Relaxed surfaces of Al2Ni5O8 (Immm)

Miller indices refer to the conventional cell with roughly a = 5.8 Å, b = 5.8 Å, c = 8.2 Å. A slab's termination, or an adsorbate's site, needn't be the most stable one. Unless it was free, the lattice is the bulk crystal's, which may come from another functional.

A (001) slab (6 Al, 15 Ni and 24 O atoms, net moment 6 μB), relaxed in r2SCAN+U with the first 15 atoms held:
45
Lattice="5.7346 0 0 0 5.8568 0 0 0 24.5559" pbc="T T F"
Al 2.866 0 11.14
Al 5.733 0 11.14
O 1.392 1.299 11.14
O 4.34 1.299 11.141
Ni 5.733 2.928 11.14
O 1.392 4.558 11.14
O 4.34 4.558 11.141
O 5.733 0 13.013
O 2.865 0 13.09
Ni 1.431 1.464 13.215
Ni 4.299 1.464 13.215
Ni 1.431 4.393 13.215
Ni 4.299 4.393 13.215
O 5.732 2.928 13.339
O 2.864 2.928 13.416
Ni 2.874 0 6.978
O 1.499 1.677 6.966
O 4.236 1.677 6.964
O 1.499 4.18 6.966
O 4.236 4.18 6.964
Al 0.001 2.928 7.086
Al 2.866 2.928 7.129
O 0 2.928 8.985
O 2.867 2.928 8.959
Ni 1.434 1.458 9.063
Ni 4.299 1.458 9.063
Ni 1.434 4.399 9.063
Ni 4.299 4.399 9.063
O 2.866 0 9.176
O 5.733 0 9.259
Ni 2.866 0 15.273
O 1.471 1.636 15.29
O 4.258 1.636 15.288
Al 2.864 2.928 15.308
Al 5.732 2.928 15.293
O 1.471 4.221 15.29
O 4.258 4.22 15.288
O 2.863 2.928 17.234
O 5.73 2.928 17.185
O 2.862 0 17.301
Ni 1.389 1.412 17.324
Ni 4.335 1.411 17.322
Ni 1.389 4.445 17.324
Ni 4.335 4.445 17.322
O 5.73 0 17.696

A (101) slab (12 Al, 30 Ni and 48 O atoms, net moment 12 μB), relaxed in r2SCAN+U:
90
Lattice="5.7346 0 0 -0.0032 10.1577 0 0 0 28.3356" pbc="T T F"
Ni 4.299 4.112 7.247
Ni 4.411 9.405 7.241
Ni 2.663 6.821 7.35
O 4.145 5.85 8.14
O 2.938 8.523 8.107
O 2.9 3.52 8.305
O 5.717 3.588 8.321
O 5.706 8.579 8.306
O 1.487 0.734 8.421
O 4.291 0.73 8.373
O 1.409 5.889 8.381
Ni 1.423 2.518 9.235
Al 0.074 0.05 9.332
Al 2.841 0.058 9.398
Ni 4.346 2.529 9.39
Al 2.836 5.05 9.381
Ni 4.301 7.641 9.405
Ni 1.407 7.668 9.413
Al 0.072 5.026 9.453
O 4.269 4.388 10.421
O 2.871 6.621 10.428
O 4.346 9.409 10.441
O 0.01 1.539 10.47
O 2.884 1.643 10.549
O 1.5 4.323 10.456
O 5.723 6.663 10.499
O 1.389 9.379 10.472
Ni 1.436 0.874 11.774
Ni 4.31 0.857 11.77
Ni 2.862 3.377 11.768
Ni 4.294 5.949 11.775
Ni 1.438 5.95 11.783
Ni 5.722 8.503 11.784
O 0.004 0.121 13.048
O 2.865 5.205 13.039
O 2.868 0.186 13.092
O 1.474 2.467 13.112
O 4.265 2.464 13.111
O 0 5.266 13.082
O 1.39 7.542 13.105
O 4.337 7.545 13.109
Al 0 1.716 14.172
Al 2.87 1.716 14.171
Ni 1.436 4.253 14.17
Ni 4.299 4.251 14.164
Al 2.865 6.795 14.165
Al 5.731 6.795 14.167
Ni 1.435 9.337 14.169
Ni 4.298 9.338 14.173
O 1.474 0.967 15.23
O 4.264 0.965 15.233
O 2.868 3.248 15.249
O 1.391 6.048 15.228
O 4.335 6.045 15.225
O 0.003 3.311 15.293
O 0 8.323 15.254
O 2.865 8.383 15.294
Ni 1.442 7.638 16.547
Ni 2.871 0.059 16.574
Ni 1.435 2.559 16.57
Ni 4.306 2.577 16.575
Ni 5.714 5.083 16.551
Ni 4.288 7.638 16.558
O 2.879 1.795 17.799
O 5.719 6.933 17.83
O 0.004 1.891 17.873
O 1.386 4.209 17.866
O 4.353 4.187 17.897
O 2.867 6.972 17.911
O 4.269 9.191 17.927
O 1.514 9.275 17.872
Al 0.088 8.586 18.842
Ni 1.4 5.926 18.905
Ni 4.299 5.956 18.937
Ni 4.339 0.907 18.959
Al 0.066 3.382 19.007
Al 2.829 3.389 18.96
Al 2.833 8.532 18.973
Ni 1.426 0.918 19.109
O 1.473 2.697 19.925
O 1.372 7.703 19.944
O 4.284 2.709 19.972
O 5.709 5.02 20.036
O 5.708 9.99 20.009
O 2.901 10.067 20.037
O 2.925 5.049 20.185
O 4.069 7.702 20.258
Ni 2.572 6.729 20.989
Ni 4.416 4.199 21.097
Ni 4.303 9.438 21.086

A (110) slab (6 Al, 15 Ni and 24 O atoms, net moment 5.8 μB), relaxed in r2SCAN+U with the first 15 atoms held:
45
Lattice="5.8315 0 0 0.0724 5.8326 0 0 0 24.4551" pbc="T T F"
O 4.412 1.441 11.087
O 1.742 1.479 11.175
Ni 0.159 2.795 11.174
Al 3.075 2.795 11.174
O 4.408 4.111 11.174
Ni 3.111 5.711 11.174
O 1.738 4.149 11.261
O 3.043 2.829 13.079
Ni 1.63 1.306 13.223
Ni 4.546 1.306 13.223
O 0.278 2.852 13.223
Al 1.666 4.223 13.223
Ni 4.582 4.223 13.223
O 3.054 5.593 13.223
O 0.289 5.617 13.368
O 1.365 1.204 7.022
Ni 0.126 2.854 7.012
O 4.684 4.486 7.022
Ni 3.05 5.744 7.016
O 1.445 4.444 7.141
O 4.586 1.262 7.232
Al 0.146 5.76 7.22
Ni 1.57 1.37 9.077
Al 4.479 1.373 9.091
O 0.045 2.743 9.128
Ni 1.597 4.292 9.124
Ni 4.519 4.281 9.077
O 0.093 5.815 9.091
O 3.164 5.825 9.13
O 3.115 2.754 9.284
O 1.588 4.301 15.202
O 1.508 1.135 15.321
O 4.673 1.178 15.322
Ni 0.226 2.745 15.27
O 4.755 4.343 15.321
Al 0.258 5.649 15.27
Ni 3.163 5.646 15.268
Al 4.523 1.331 17.142
Ni 1.817 4.092 17.243
Ni 1.687 1.278 17.319
Ni 4.616 4.165 17.319
O 0.191 5.718 17.257
O 0.108 2.604 17.374
O 3.302 5.759 17.373
O 3.245 2.623 17.546

A (112) slab (8 Al, 20 Ni and 32 O atoms, net moment 8 μB), relaxed in r2SCAN+U with the first 30 atoms held:
60
Lattice="5.8331 0 0 -0.1198 8.1959 0 0 0 24.4119" pbc="T T F"
O 2.903 1.962 9.905
O 5.667 2.106 9.931
Ni 2.784 4.009 9.993
Al 5.701 4.009 9.993
Ni 2.724 8.107 9.993
O 5.734 5.913 10.054
O 2.665 6.057 10.08
O 4.368 3.99 11.309
O 1.205 4.076 11.347
Ni 1.338 1.938 11.45
Ni 4.254 1.938 11.45
Al 1.278 6.036 11.45
Ni 4.194 6.036 11.45
O 1.35 7.997 11.553
O 4.021 8.083 11.591
O 5.724 6.016 12.82
O 2.655 6.159 12.846
Ni 5.665 3.965 12.908
Al 2.688 8.063 12.908
Ni 5.605 8.063 12.908
O 2.842 1.771 12.969
O 5.606 1.914 12.995
O 1.355 8.043 14.224
O 4.026 8.129 14.262
Ni 1.302 1.894 14.365
Al 4.218 1.894 14.365
Ni 1.242 5.992 14.365
Ni 4.158 5.992 14.365
O 1.128 3.94 14.507
O 4.291 3.854 14.468
Ni 5.73 4.059 7.131
O 5.678 6.084 7.119
O 2.806 6.45 7.058
O 2.942 1.706 7.172
O 5.663 1.979 7.197
Ni 5.651 8.104 7.212
Al 2.758 8.161 7.363
Al 4.292 2.007 8.415
Ni 1.327 6.063 8.425
Ni 4.216 6.057 8.435
O 4.284 0.025 8.519
Ni 1.371 2 8.455
O 1.335 8.132 8.451
O 4.351 3.924 8.614
O 1.207 4.031 8.648
O 2.896 1.866 15.71
O 5.549 1.934 15.75
Ni 2.712 3.879 15.84
O 5.596 5.962 15.828
Al 5.656 3.839 15.914
O 2.717 5.983 15.867
Ni 2.644 8.073 15.956
Ni 5.653 8.102 16.026
Al 1.246 5.937 16.96
O 4.269 3.934 17.156
O 1.148 4.226 17.168
Ni 4.166 1.873 17.258
Ni 4.171 6.003 17.299
O 4.138 8.035 17.274
O 1.22 7.611 17.351
